Relaxed structures: P42/mnm RuO2(100) on P63/mmc AgCoO2(0001)

5 cells of RuO2(100) on 10 of AgCoO2(0001), with [012] along [5-1-40]; the film is strained by +4.7% and −3.1% in the plane and −2.1% along its normal. The learned potential PET-MAD placed the film on the substrate, for up to three pairs of terminations. DFT then relaxed up to 6 Å on each side of the interface, with the rest of the substrate held and the rest of the film rigid, and the same atoms of each slab alone.

The interface (40 Ag, 40 Co, 140 O and 30 Ru atoms), relaxed in r2SCAN+rVV10:
250
Lattice="-5.7059 4.9414 0 -8.5588 -4.9414 0 0 0 51.84" pbc="T T F"
Ag -12.831 0.669 6.589
Ag -9.978 0.669 6.589
Ag -7.125 0.669 6.589
Ag -4.272 0.669 6.589
Ag -1.419 0.669 6.589
O -8.559 -3.319 8.272
O -12.838 -0.789 8.314
O -9.985 -0.789 8.314
O -7.132 -0.789 8.314
O -4.279 -0.789 8.314
O -1.426 -0.789 8.314
O -11.412 1.622 8.272
O -8.559 1.622 8.272
O -5.706 1.622 8.272
O -2.853 1.622 8.272
Co -9.987 -2.465 9.214
Co -7.134 -2.465 9.214
Co -4.281 -2.465 9.214
Co -7.134 2.477 9.214
Co -4.281 2.477 9.214
Co -11.413 0.002 9.268
Co -8.56 0.002 9.268
Co -5.707 0.002 9.268
Co -2.854 0.002 9.268
Co -0.002 0.002 9.268
O -7.134 -4.099 10.192
O -11.412 -1.66 10.175
O -8.559 -1.66 10.175
O -5.707 -1.66 10.175
O -9.987 0.843 10.192
O -7.134 0.843 10.192
O -4.281 0.843 10.192
O -1.428 0.843 10.192
O -8.559 3.282 10.175
O -5.707 3.282 10.175
Ag -7.132 -4.118 12.285
Ag -11.412 -1.647 12.285
Ag -8.559 -1.647 12.285
Ag -5.706 -1.647 12.285
Ag -2.853 -1.647 12.285
Ag -9.985 0.824 12.285
Ag -7.132 0.824 12.285
Ag -4.279 0.824 12.285
Ag -1.426 0.824 12.285
Ag -5.706 3.294 12.285
O -7.132 -4.118 14.386
O -11.412 -1.647 14.386
O -8.559 -1.647 14.386
O -5.706 -1.647 14.386
O -2.853 -1.647 14.386
O -9.985 0.824 14.386
O -7.132 0.824 14.386
O -4.279 0.824 14.386
O -1.426 0.824 14.386
O -5.706 3.294 14.386
Co -9.985 -2.471 15.345
Co -7.132 -2.471 15.345
Co -4.279 -2.471 15.345
Co -11.412 0 15.345
Co -8.559 0 15.345
Co -5.706 0 15.345
Co -2.853 0 15.345
Co 0 0 15.345
Co -7.132 2.471 15.345
Co -4.279 2.471 15.345
O -8.559 -3.294 16.304
O -5.706 -3.294 16.304
O -12.838 -0.824 16.304
O -9.985 -0.824 16.304
O -7.132 -0.824 16.304
O -4.279 -0.824 16.304
O -1.426 -0.824 16.304
O -8.559 1.647 16.304
O -5.706 1.647 16.304
O -2.853 1.647 16.304
Ag -8.559 -3.294 18.406
Ag -5.706 -3.294 18.406
Ag -12.838 -0.824 18.406
Ag -9.985 -0.824 18.406
Ag -7.132 -0.824 18.406
Ag -4.279 -0.824 18.406
Ag -1.426 -0.824 18.406
Ag -8.559 1.647 18.406
Ag -5.706 1.647 18.406
Ag -2.853 1.647 18.406
O -8.559 -3.294 20.508
O -5.706 -3.294 20.508
O -12.838 -0.824 20.508
O -9.985 -0.824 20.508
O -7.132 -0.824 20.508
O -4.279 -0.824 20.508
O -1.426 -0.824 20.508
O -8.559 1.647 20.508
O -5.706 1.647 20.508
O -2.853 1.647 20.508
Co -9.985 -2.471 21.466
Co -7.132 -2.471 21.466
Co -4.279 -2.471 21.466
Co -11.412 0 21.466
Co -8.559 0 21.466
Co -5.706 0 21.466
Co -2.853 0 21.466
Co 0 0 21.466
Co -7.132 2.471 21.466
Co -4.279 2.471 21.466
O -7.132 -4.118 22.425
O -11.412 -1.647 22.425
O -8.559 -1.647 22.425
O -5.706 -1.647 22.425
O -2.853 -1.647 22.425
O -9.985 0.824 22.425
O -7.132 0.824 22.425
O -4.279 0.824 22.425
O -1.426 0.824 22.425
O -5.706 3.294 22.425
Ag -7.132 -4.118 24.527
Ag -11.412 -1.647 24.527
Ag -8.559 -1.647 24.527
Ag -5.706 -1.647 24.527
Ag -2.853 -1.647 24.527
Ag -9.985 0.824 24.527
Ag -7.132 0.824 24.527
Ag -4.279 0.824 24.527
Ag -1.426 0.824 24.527
Ag -5.706 3.294 24.527
O -7.151 -4.122 26.618
O -11.42 -1.664 26.621
O -8.566 -1.645 26.635
O -5.718 -1.646 26.611
O -2.848 -1.629 26.634
O -9.972 0.825 26.614
O -7.151 0.832 26.627
O -4.272 0.818 26.628
O -1.422 0.812 26.64
O -5.7 3.288 26.636
Co -11.409 -0.016 27.548
Co -9.999 -2.468 27.594
Co -7.144 -2.458 27.581
Co -4.276 -2.461 27.557
Co -8.564 -0.013 27.612
Co -5.725 0.011 27.569
Co -2.842 0.01 27.619
Co -4.282 2.446 27.603
Co -7.124 2.478 27.596
Co -5.707 4.929 27.595
O -8.573 -3.304 28.545
O -12.81 -0.846 28.543
O -10.008 -0.831 28.508
O -7.126 -0.824 28.512
O -4.3 -0.822 28.535
O -1.421 -0.813 28.548
O -11.407 1.645 28.453
O -5.71 1.627 28.521
O -8.581 1.661 28.529
O -2.845 1.655 28.548
Ag -9.323 -3.937 30.403
Ag -11.762 -1.274 30.38
Ag -5.201 -0.475 30.415
Ag -11.352 1.596 30.45
Ag -7.993 2.18 30.458
O -10.712 -1.362 32.224
O -6.866 2.56 32.152
O -6.135 -0.296 32.277
O -1.567 0.569 32.267
O -11.379 1.569 32.438
Ru -9.781 -2.727 33.273
Ru -5.222 -1.688 33.316
Ru -5.844 1.343 33.28
Ru -6.376 4.104 33.258
Ru -10.36 0.204 33.353
O -8.582 -4.045 34.093
O -9.073 -1.065 34.111
O -4.588 0 34.108
O -9.714 1.919 34.129
O -5.06 2.933 34.127
O -2.055 -1.049 34.52
O -7.172 0.926 34.546
O -2.571 1.915 34.536
O -6.579 -2.036 34.561
O -11.717 -0.075 34.581
Ru -7.181 -3.708 35.441
Ru -3.176 0.269 35.434
Ru -8.307 2.234 35.448
Ru -12.269 -1.724 35.487
Ru -7.715 -0.736 35.459
O -8.315 -2.397 36.364
O -3.755 -1.396 36.353
O -13.446 -0.42 36.372
O -8.883 0.575 36.359
O -4.314 1.561 36.379
O -6.314 -0.412 36.743
O -1.751 0.562 36.723
O -11.457 1.56 36.729
O -6.886 2.551 36.731
O -10.868 -1.406 36.752
Ru -9.739 -2.72 37.658
Ru -5.181 -1.726 37.652
Ru -10.314 0.254 37.655
Ru -5.748 1.241 37.658
Ru -6.325 4.203 37.655
O -8.608 -4.022 38.573
O -9.179 -1.057 38.573
O -4.614 -0.069 38.573
O -9.75 1.908 38.573
O -5.185 2.896 38.573
O -6.613 -2.05 38.905
O -2.048 -1.061 38.905
O -11.748 -0.073 38.905
O -7.183 0.915 38.905
O -2.619 1.904 38.905
Ru -7.163 -3.691 39.835
Ru -7.733 -0.726 39.835
Ru -3.169 0.262 39.835
Ru -8.304 2.239 39.835
Ru -3.739 3.227 39.835
O -8.296 -2.382 40.751
O -3.731 -1.393 40.751
O -13.431 -0.405 40.751
O -8.866 0.583 40.751
O -4.302 1.572 40.751
O -10.864 -1.396 41.117
O -6.299 -0.407 41.117
O -1.735 0.581 41.117
O -11.435 1.569 41.117
O -6.87 2.558 41.117
Ru -9.724 -2.706 42.03
Ru -5.159 -1.717 42.03
Ru -10.294 0.259 42.03
Ru -5.73 1.247 42.03
Ru -6.3 4.212 42.03
O -8.598 -4.016 42.974
O -9.169 -1.052 42.974
O -4.604 -0.063 42.974
O -9.74 1.913 42.974
O -5.175 2.902 42.974
O -6.553 -2.03 43.362
O -1.988 -1.041 43.362
O -11.688 -0.053 43.362
O -7.123 0.935 43.362
O -2.559 1.923 43.362
Ru -7.239 -3.712 44.226
Ru -7.81 -0.747 44.226
Ru -3.245 0.241 44.226
Ru -8.38 2.217 44.226
Ru -3.816 3.206 44.226
O -8.018 -2.327 45.239
O -3.454 -1.339 45.239
O -13.154 -0.351 45.239
O -8.589 0.637 45.239
O -4.024 1.626 45.239

The strained slab of P42/mnm RuO2(100) alone (60 O and 30 Ru atoms), relaxed in r2SCAN+rVV10:
90
Lattice="-5.7059 4.9414 0 -8.5588 -4.9414 0 0 0 26.88" pbc="T T F"
O -10.599 -1.35 6.957
O -6.035 -0.361 6.954
O -1.47 0.628 6.955
O -11.169 1.616 6.958
O -6.605 2.603 6.959
Ru -9.809 -2.731 7.967
Ru -5.244 -1.741 7.967
Ru -10.378 0.234 7.968
Ru -5.814 1.221 7.967
Ru -6.384 4.189 7.967
O -8.537 -4.009 8.815
O -9.109 -1.045 8.815
O -4.543 -0.056 8.815
O -9.68 1.921 8.816
O -5.116 2.908 8.816
O -6.592 -2.045 9.233
O -2.027 -1.057 9.233
O -11.728 -0.069 9.233
O -7.163 0.919 9.233
O -2.599 1.908 9.233
Ru -7.166 -3.703 10.155
Ru -7.737 -0.738 10.155
Ru -3.172 0.251 10.155
Ru -8.308 2.227 10.155
Ru -3.743 3.215 10.155
O -8.315 -2.397 11.067
O -3.75 -1.408 11.066
O -13.45 -0.42 11.066
O -8.885 0.569 11.066
O -4.32 1.557 11.066
O -10.885 -1.412 11.434
O -6.32 -0.424 11.433
O -1.755 0.565 11.434
O -11.455 1.553 11.434
O -6.891 2.541 11.434
Ru -9.75 -2.721 12.354
Ru -5.185 -1.733 12.354
Ru -10.32 0.244 12.354
Ru -5.756 1.232 12.354
Ru -6.326 4.197 12.354
O -8.615 -4.028 13.271
O -9.185 -1.063 13.271
O -4.621 -0.075 13.271
O -9.756 1.901 13.271
O -5.191 2.89 13.271
O -6.619 -2.056 13.603
O -2.054 -1.067 13.603
O -11.755 -0.079 13.603
O -7.19 0.909 13.603
O -2.625 1.898 13.603
Ru -7.169 -3.697 14.533
Ru -7.74 -0.732 14.533
Ru -3.175 0.256 14.533
Ru -8.311 2.233 14.533
Ru -3.746 3.221 14.533
O -8.302 -2.388 15.449
O -3.738 -1.399 15.449
O -13.437 -0.411 15.449
O -8.873 0.577 15.449
O -4.308 1.565 15.449
O -10.87 -1.402 15.815
O -6.306 -0.413 15.815
O -1.741 0.575 15.815
O -11.441 1.563 15.815
O -6.876 2.551 15.815
Ru -9.73 -2.712 16.728
Ru -5.166 -1.724 16.728
Ru -10.301 0.253 16.728
Ru -5.736 1.241 16.728
Ru -6.307 4.206 16.728
O -8.605 -4.023 17.672
O -9.176 -1.058 17.672
O -4.611 -0.069 17.672
O -9.746 1.907 17.672
O -5.181 2.895 17.672
O -6.559 -2.036 18.06
O -1.995 -1.048 18.06
O -11.695 -0.059 18.06
O -7.13 0.929 18.06
O -2.565 1.917 18.06
Ru -7.246 -3.718 18.924
Ru -7.816 -0.753 18.924
Ru -3.252 0.235 18.924
Ru -8.387 2.211 18.924
Ru -3.822 3.2 18.924
O -8.025 -2.333 19.937
O -3.46 -1.345 19.937
O -13.16 -0.357 19.937
O -8.595 0.631 19.937
O -4.031 1.62 19.937
